Relaxed point defects in GeN2 (Pa-3)

Each is one defect in a periodic cell, named by the atoms that it adds and removes. Nearby atoms may have rearranged, and its site needn't be the most stable one. Unless it was free, the lattice is the bulk crystal's, which may come from another functional.

Ir in place of one Ge atom (Ge35IrN72, charge -1), loosely relaxed in r2SCAN:
108
Lattice="0 -4.6783 -9.3565 -9.3565 0 4.6783 -4.6783 9.3565 0" pbc="T T T"
N -2.757 -2.759 -7.432
N -4.256 -0.424 -7.435
N -4.246 4.238 -7.393
Ge -4.674 -2.343 -7.016
Ge -2.336 -0.001 -7.022
Ge -4.672 2.343 -7.019
Ge -7.012 4.673 -7.026
N -5.094 -4.261 -6.6
N -6.594 -1.915 -6.603
N -1.921 -1.919 -6.594
N -5.094 0.416 -6.599
N -6.597 2.75 -6.597
N -5.094 5.089 -6.57
N -7.389 -4.254 -5.115
N -8.938 -1.89 -5.099
N -4.254 -1.922 -5.095
N -7.43 0.42 -5.098
N -2.758 0.419 -5.102
N -8.931 2.753 -5.1
N -4.256 2.751 -5.089
N -7.434 5.095 -5.097
Ge -7.02 -2.354 -4.683
Ge -2.333 -2.339 -4.679
Ge -9.353 0.001 -4.68
Ge -4.675 -0.004 -4.679
Ge -11.701 2.339 -4.684
Ge -7.012 2.335 -4.681
Ge -9.349 4.676 -4.678
Ge -4.676 4.678 -4.676
N -5.089 -2.757 -4.255
N -9.791 -2.711 -4.25
N -11.275 -0.421 -4.26
N -6.594 -0.426 -4.262
N -1.92 -0.423 -4.267
N -9.772 1.919 -4.262
N -5.095 1.914 -4.253
N -11.24 4.255 -4.263
N -6.598 4.254 -4.256
N -5.093 6.6 -4.254
N -7.436 -2.763 -2.761
N -8.931 -0.416 -2.757
N -4.255 -0.42 -2.759
N -12.105 1.917 -2.759
N -7.432 1.919 -2.76
N -2.761 1.922 -2.762
N -8.929 4.259 -2.754
N -4.26 4.255 -2.761
N -7.431 6.598 -2.758
Ge -9.358 -2.347 -2.351
Ge -7.016 -0.004 -2.343
Ge -2.326 0.002 -2.335
Ge -9.354 2.339 -2.342
Ge -4.675 2.335 -2.339
Ge -11.704 4.672 -2.344
Ge -7.014 4.678 -2.338
Ge -9.354 7.016 -2.34
Ge -4.672 7.023 -2.329
N -6.599 -1.924 -1.923
N -9.771 0.42 -1.921
N -5.1 0.415 -1.925
N -11.268 2.752 -1.919
N -6.597 2.756 -1.92
N -1.924 2.758 -1.921
N -9.775 5.094 -1.921
N -5.099 5.091 -1.924
N -6.595 7.437 -1.919
N -8.937 -1.926 -0.426
N -7.431 0.42 -0.424
N -2.788 0.417 -0.416
N -8.935 2.76 -0.427
N -4.259 2.756 -0.419
N -12.11 5.097 -0.414
N -7.435 5.1 -0.419
N -2.755 5.094 -0.42
N -8.941 7.431 -0.425
N -4.239 7.391 -0.428
Ge -9.354 -0.004 -0.007
Ge -4.679 -0.002 -0.002
Ir -0.004 0.006 -0.006
Ge -11.693 2.338 -0.001
Ge -7.017 2.339 0.001
Ge -2.329 2.334 0.002
Ge -9.355 4.678 -0.001
Ge -4.677 4.674 -0.001
Ge -11.697 7.013 -0.002
Ge -7.01 7.027 0.002
N -6.595 -0.421 0.416
N -9.774 1.923 0.409
N -5.099 1.921 0.419
N -11.271 4.256 0.422
N -6.6 4.254 0.417
N -9.776 6.596 0.415
N -5.091 6.567 0.418
N -6.644 8.924 0.438
N -8.934 -0.416 1.883
N -7.433 1.924 1.917
N -8.936 4.258 1.918
N -12.109 6.594 1.913
N -7.436 6.589 1.923
N -8.937 8.936 1.921
Ge -7.018 0.002 2.345
Ge -9.358 2.331 2.339
Ge -11.694 4.676 2.342
Ge -7.015 4.676 2.338
Ge -9.356 7.017 2.335
N -9.782 0.435 2.706
N -9.775 5.098 2.754
N -11.273 7.434 2.751

Ir in place of one Ge atom (Ge35IrN72, charge +1), loosely relaxed in r2SCAN:
108
Lattice="0 -4.6783 -9.3565 -9.3565 0 4.6783 -4.6783 9.3565 0" pbc="T T T"
N -2.751 -2.759 -7.438
N -4.254 -0.422 -7.439
N -4.266 4.277 -7.411
Ge -4.676 -2.339 -7.019
Ge -2.337 -0.001 -7.019
Ge -4.677 2.327 -7.003
Ge -7.028 4.677 -7.011
N -5.093 -4.263 -6.599
N -6.594 -1.919 -6.6
N -1.919 -1.919 -6.598
N -5.093 0.416 -6.603
N -6.598 2.756 -6.602
N -5.093 5.096 -6.586
N -7.408 -4.27 -5.086
N -8.938 -1.913 -5.098
N -4.256 -1.922 -5.097
N -7.432 0.419 -5.1
N -2.757 0.419 -5.101
N -8.933 2.754 -5.1
N -4.26 2.753 -5.093
N -7.43 5.095 -5.1
Ge -6.997 -2.331 -4.677
Ge -2.338 -2.338 -4.68
Ge -9.349 0.003 -4.682
Ge -4.674 -0.002 -4.681
Ge -11.682 2.326 -4.678
Ge -7.015 2.335 -4.679
Ge -9.347 4.674 -4.678
Ge -4.677 4.674 -4.671
N -5.089 -2.759 -4.261
N -9.756 -2.737 -4.273
N -11.273 -0.419 -4.262
N -6.596 -0.421 -4.261
N -1.919 -0.42 -4.266
N -9.773 1.922 -4.262
N -5.096 1.916 -4.26
N -11.261 4.26 -4.262
N -6.596 4.255 -4.259
N -5.093 6.601 -4.258
N -7.432 -2.758 -2.759
N -8.935 -0.417 -2.757
N -4.257 -0.419 -2.757
N -12.111 1.922 -2.758
N -7.433 1.918 -2.76
N -2.757 1.918 -2.763
N -8.932 4.258 -2.757
N -4.257 4.254 -2.757
N -7.435 6.594 -2.762
Ge -2.346 -0.006 -2.358
Ge -9.351 -2.325 -2.331
Ge -7.014 0 -2.339
Ge -9.353 2.34 -2.34
Ge -4.677 2.334 -2.341
Ge -11.684 4.68 -2.324
Ge -7.016 4.674 -2.341
Ge -9.355 7.016 -2.341
Ge -4.679 6.999 -2.349
N -6.596 -1.92 -1.919
N -9.773 0.42 -1.923
N -5.098 0.416 -1.924
N -11.273 2.756 -1.918
N -6.597 2.756 -1.921
N -1.919 2.752 -1.922
N -9.773 5.093 -1.924
N -5.095 5.091 -1.924
N -6.599 7.432 -1.922
N -8.937 -1.926 -0.422
N -7.434 0.42 -0.421
N -2.769 0.415 -0.419
N -8.934 2.759 -0.421
N -4.257 2.752 -0.419
N -12.112 5.094 -0.415
N -7.434 5.096 -0.42
N -2.757 5.094 -0.418
N -8.941 7.433 -0.42
N -4.273 7.409 -0.407
Ge -9.354 0.001 -0.009
Ge -4.683 0 -0.004
Ge -11.693 2.337 -0.001
Ge -7.015 2.34 -0.002
Ge -2.348 2.349 -0.002
Ge -9.356 4.676 0
Ge -4.68 4.67 0.001
Ge -11.692 7.013 -0.001
Ge -7.032 7.006 -0.004
N -6.6 -0.42 0.419
N -9.77 1.921 0.412
N -5.097 1.92 0.419
N -11.273 4.255 0.42
N -6.597 4.255 0.419
N -9.774 6.596 0.416
N -5.092 6.585 0.418
N -6.621 8.946 0.404
N -8.938 -0.421 1.907
N -7.432 1.919 1.922
N -8.937 4.259 1.922
N -12.111 6.593 1.917
N -7.436 6.594 1.919
N -8.937 8.938 1.918
Ge -7.002 -0.002 2.33
Ge -9.353 2.347 2.322
Ge -11.693 4.675 2.338
Ge -7.015 4.677 2.338
Ge -9.354 7.014 2.337
N -9.766 0.399 2.732
N -9.776 5.097 2.758
N -11.279 7.434 2.757
Ir -14.03 9.351 4.677

Ir in place of one Ge atom (Ge35IrN72, atomic moments summing to 0.9 μB), loosely relaxed in r2SCAN:
108
Lattice="0 -4.6783 -9.3565 -9.3565 0 4.6783 -4.6783 9.3565 0" pbc="T T T"
N -2.751 -2.765 -7.437
N -4.253 -0.428 -7.439
N -4.253 4.253 -7.405
Ge -4.672 -2.346 -7.019
Ge -2.334 -0.006 -7.022
Ge -4.671 2.328 -7.013
Ge -7.017 4.67 -7.018
N -5.09 -4.267 -6.602
N -6.591 -1.923 -6.603
N -1.917 -1.924 -6.599
N -5.091 0.41 -6.602
N -6.594 2.748 -6.603
N -5.092 5.088 -6.579
N -7.398 -4.266 -5.101
N -8.934 -1.906 -5.102
N -4.252 -1.927 -5.099
N -7.428 0.415 -5.101
N -2.754 0.414 -5.103
N -8.929 2.749 -5.103
N -4.255 2.748 -5.094
N -7.43 5.09 -5.1
Ge -7.005 -2.344 -4.681
Ge -2.333 -2.344 -4.682
Ge -9.348 -0.002 -4.683
Ge -4.672 -0.008 -4.682
Ge -11.687 2.328 -4.682
Ge -7.01 2.33 -4.682
Ir -14.027 4.674 -4.677
Ge -9.346 4.67 -4.68
Ge -4.673 4.67 -4.675
N -5.087 -2.763 -4.26
N -9.769 -2.731 -4.264
N -11.271 -0.424 -4.263
N -6.592 -0.427 -4.263
N -1.916 -0.427 -4.267
N -9.768 1.915 -4.264
N -5.092 1.91 -4.259
N -6.594 4.25 -4.26
N -11.249 4.252 -4.264
N -5.091 6.594 -4.259
N -7.43 -2.765 -2.761
N -8.93 -0.422 -2.759
N -4.253 -0.425 -2.761
N -12.105 1.915 -2.761
N -7.43 1.913 -2.762
N -2.756 1.915 -2.764
N -8.928 4.253 -2.758
N -4.255 4.25 -2.76
N -7.43 6.591 -2.762
Ge -9.351 -2.341 -2.34
Ge -7.012 -0.006 -2.343
Ge -2.335 -0.007 -2.349
Ge -9.35 2.334 -2.342
Ge -4.673 2.33 -2.342
Ge -11.688 4.672 -2.336
Ge -7.012 4.67 -2.342
Ge -9.351 7.01 -2.342
Ge -4.673 7.005 -2.344
N -6.594 -1.926 -1.922
N -9.769 0.414 -1.924
N -5.096 0.411 -1.927
N -11.268 2.749 -1.92
N -1.918 2.75 -1.923
N -6.594 2.751 -1.923
N -9.77 5.089 -1.924
N -5.094 5.087 -1.925
N -6.594 7.43 -1.923
N -8.933 -1.93 -0.425
N -7.43 0.415 -0.424
N -2.775 0.413 -0.421
N -4.256 2.75 -0.421
N -8.932 2.753 -0.425
N -12.108 5.091 -0.417
N -7.432 5.092 -0.422
N -2.753 5.09 -0.421
N -8.937 7.428 -0.425
N -4.256 7.397 -0.42
Ge -9.35 -0.007 -0.009
Ge -4.678 -0.005 -0.005
Ge -11.69 2.332 -0.003
Ge -7.013 2.334 -0.002
Ge -2.337 2.338 -0.002
Ge -9.352 4.672 -0.003
Ge -4.676 4.667 -0.002
Ge -11.691 7.008 -0.003
Ge -7.019 7.009 -0.004
N -6.594 -0.426 0.415
N -9.769 1.916 0.411
N -5.095 1.915 0.418
N -6.596 4.249 0.416
N -11.269 4.25 0.419
N -9.772 6.591 0.414
N -5.09 6.571 0.418
N -6.625 8.931 0.414
N -8.931 -0.424 1.895
N -7.43 1.916 1.918
N -8.933 4.254 1.917
N -12.107 6.589 1.914
N -7.433 6.587 1.918
N -8.932 8.931 1.917
Ge -7.005 -0.005 2.333
Ge -9.352 2.336 2.329
Ge -11.69 4.67 2.337
Ge -7.012 4.671 2.336
Ge -9.352 7.011 2.334
N -9.769 0.409 2.723
N -9.772 5.093 2.754
N -11.273 7.429 2.753
